Relaxed surfaces of InGa3O6 (P-1)

Miller indices refer to the conventional cell with roughly a = 6.4 Å, b = 6.6 Å, c = 6.8 Å, alpha = 72.1°, beta = 61.9°, gamma = 75.9°. A slab's termination, or an adsorbate's site, needn't be the most stable one. Unless it was free, the lattice is the bulk crystal's, which may come from another functional.

A (010) slab with H added as an adsorbate (12 Ga, 1 H, 4 In and 24 O atoms, net moment 0.7 μB), relaxed in r2SCAN with the first 26 atoms held:
41
Lattice="6.2889 0 0 -3.1404 5.8929 0 0 0 24.8035" pbc="T T F"
O 1.74 1.366 6.048
O 4.601 1.374 6.04
O -1.452 4.658 6.035
O 1.508 4.655 6.006
In 0.021 0.099 6.226
Ga 3.176 0.04 6.354
Ga -1.575 3.017 6.901
Ga 1.627 3.022 6.884
O 0.032 2.946 7.823
O 3.164 3.097 7.964
O 0.008 0.117 8.343
O 0.051 5.848 8.26
Ga 1.615 0.067 9.23
Ga 4.728 0.071 9.311
In 0.043 2.921 9.945
Ga 3.165 2.975 9.965
O 1.738 1.668 10.098
O 4.613 1.705 10.115
O -1.616 4.353 10.151
O 1.683 4.358 10.232
O 3.109 3.15 12.072
O 0.119 3.155 12.153
O 0.179 5.803 12.188
O 3.054 5.84 12.205
Ga 1.627 4.533 12.339
In -1.54 4.587 12.358
Ga 3.185 1.552 13.001
Ga 0.058 1.543 13.084
O 1.64 1.508 14.056
O 4.75 1.666 14.056
O 1.638 4.384 14.332
O -1.54 4.544 14.472
Ga 0.084 4.576 15.296
Ga 3.165 4.476 15.443
Ga 4.677 1.487 15.929
O -0.146 0.278 16.235
O 3.355 0.171 16.337
In 1.651 1.471 16.256
O 3.346 2.85 16.334
O -0.12 3.012 16.427
H -0.246 3.291 17.348

A (010) slab (12 Ga, 4 In and 24 O atoms), relaxed in HSE06+D4 with the first 26 atoms held:
40
Lattice="6.2889 0 0 -3.1404 5.8929 0 0 0 24.8035" pbc="T T F"
O 1.74 1.366 6.048
O 4.601 1.374 6.04
O -1.452 4.658 6.035
O 1.508 4.655 6.006
In 0.021 0.099 6.226
Ga 3.176 0.04 6.354
Ga -1.575 3.017 6.901
Ga 1.627 3.022 6.884
O 0.032 2.946 7.823
O 3.164 3.097 7.964
O 0.008 0.117 8.343
O 0.051 5.848 8.26
Ga 1.615 0.067 9.23
Ga 4.728 0.071 9.311
In 0.043 2.921 9.945
Ga 3.165 2.975 9.965
O 1.738 1.668 10.098
O 4.613 1.705 10.115
O -1.616 4.353 10.151
O 1.683 4.358 10.232
O 3.109 3.15 12.072
O 0.119 3.155 12.153
O 0.179 5.803 12.188
O 3.054 5.84 12.205
Ga 1.627 4.533 12.339
In -1.54 4.587 12.358
Ga 3.204 1.543 12.973
Ga 0.028 1.547 13.054
O 1.634 1.496 13.932
O 4.741 1.661 14.012
O 1.627 4.409 14.323
O -1.529 4.56 14.459
Ga 0.077 4.491 15.372
Ga 3.165 4.486 15.388
Ga 4.756 1.575 15.909
In 1.622 1.519 16.031
O 3.326 0.246 16.217
O -0.091 0.254 16.208
O -0.042 2.847 16.223
O 3.28 2.85 16.253

A (010) slab with H added as an adsorbate (12 Ga, 1 H, 4 In and 24 O atoms), relaxed in HSE06+D4 with the first 26 atoms held:
41
Lattice="6.2889 0 0 -3.1404 5.8929 0 0 0 24.8035" pbc="T T F"
O 1.74 1.366 6.048
O 4.601 1.374 6.04
O -1.452 4.658 6.035
O 1.508 4.655 6.006
In 0.021 0.099 6.226
Ga 3.176 0.04 6.354
Ga -1.575 3.017 6.901
Ga 1.627 3.022 6.884
O 0.032 2.946 7.823
O 3.164 3.097 7.964
O 0.008 0.117 8.343
O 0.051 5.848 8.26
Ga 1.615 0.067 9.23
Ga 4.728 0.071 9.311
In 0.043 2.921 9.945
Ga 3.165 2.975 9.965
O 1.738 1.668 10.098
O 4.613 1.705 10.115
O -1.616 4.353 10.151
O 1.683 4.358 10.232
O 3.109 3.15 12.072
O 0.119 3.155 12.153
O 0.179 5.803 12.188
O 3.054 5.84 12.205
Ga 1.627 4.533 12.339
In -1.54 4.587 12.358
Ga 3.194 1.551 12.971
Ga 0.043 1.544 13.055
O 1.636 1.505 13.997
O 4.746 1.662 14.037
O 1.642 4.388 14.319
O -1.533 4.534 14.461
Ga 0.09 4.569 15.282
Ga 3.169 4.476 15.427
Ga 4.675 1.481 15.91
In 1.651 1.469 16.131
O -0.127 0.29 16.209
O 3.328 0.181 16.305
O 3.324 2.835 16.301
O -0.055 3.002 16.418
H -0.159 3.281 17.339

A (010) slab with H added as an adsorbate (12 Ga, 1 H, 4 In and 24 O atoms, net moment 1 μB), relaxed in HSE06+D4 with the first 26 atoms held:
41
Lattice="6.2889 0 0 -3.1404 5.8929 0 0 0 24.8035" pbc="T T F"
O 1.74 1.366 6.048
O 4.601 1.374 6.04
O -1.452 4.658 6.035
O 1.508 4.655 6.006
In 0.021 0.099 6.226
Ga 3.176 0.04 6.354
Ga -1.575 3.017 6.901
Ga 1.627 3.022 6.884
O 0.032 2.946 7.823
O 3.164 3.097 7.964
O 0.008 0.117 8.343
O 0.051 5.848 8.26
Ga 1.615 0.067 9.23
Ga 4.728 0.071 9.311
In 0.043 2.921 9.945
Ga 3.165 2.975 9.965
O 1.738 1.668 10.098
O 4.613 1.705 10.115
O -1.616 4.353 10.151
O 1.683 4.358 10.232
O 3.109 3.15 12.072
O 0.119 3.155 12.153
O 0.179 5.803 12.188
O 3.054 5.84 12.205
Ga 1.627 4.533 12.339
In -1.54 4.587 12.358
Ga 3.168 1.551 13.005
Ga 0.078 1.539 13.088
O 4.752 1.676 14
O 1.642 1.505 14.062
O 1.632 4.376 14.297
O -1.542 4.543 14.434
Ga 0.079 4.578 15.244
Ga 3.163 4.474 15.39
Ga 4.678 1.493 15.855
O 6.129 0.275 16.137
O 3.37 0.175 16.254
O 3.363 2.854 16.256
O -0.147 3.026 16.347
In 1.658 1.459 16.383
H -0.252 3.278 17.272

A (010) slab with CO added as an adsorbate (1 C, 12 Ga, 4 In and 25 O atoms), relaxed in r2SCAN with the first 26 atoms held:
42
Lattice="6.2889 0 0 -3.1404 5.8929 0 0 0 24.8035" pbc="T T F"
O 1.74 1.366 6.048
O 4.601 1.374 6.04
O -1.452 4.658 6.035
O 1.508 4.655 6.006
In 0.021 0.099 6.226
Ga 3.176 0.04 6.354
Ga -1.575 3.017 6.901
Ga 1.627 3.022 6.884
O 0.032 2.946 7.823
O 3.164 3.097 7.964
O 0.008 0.117 8.343
O 0.051 5.848 8.26
Ga 1.615 0.067 9.23
Ga 4.728 0.071 9.311
In 0.043 2.921 9.945
Ga 3.165 2.975 9.965
O 1.738 1.668 10.098
O 4.613 1.705 10.115
O -1.616 4.353 10.151
O 1.683 4.358 10.232
O 3.109 3.15 12.072
O 0.119 3.155 12.153
O 0.179 5.803 12.188
O 3.054 5.84 12.205
Ga 1.627 4.533 12.339
In -1.54 4.587 12.358
Ga 3.198 1.543 12.996
Ga 0.034 1.547 13.076
O 1.635 1.5 13.978
O 4.74 1.661 14.039
O 1.627 4.408 14.336
O -1.529 4.566 14.478
Ga 0.078 4.492 15.397
Ga 3.164 4.488 15.413
Ga 4.758 1.577 15.939
In 1.618 1.52 16.11
O -0.106 0.245 16.258
O 3.339 0.237 16.268
O -0.055 2.858 16.274
O 3.292 2.861 16.306
C 1.869 1.346 18.716
O 2.188 1.188 19.782
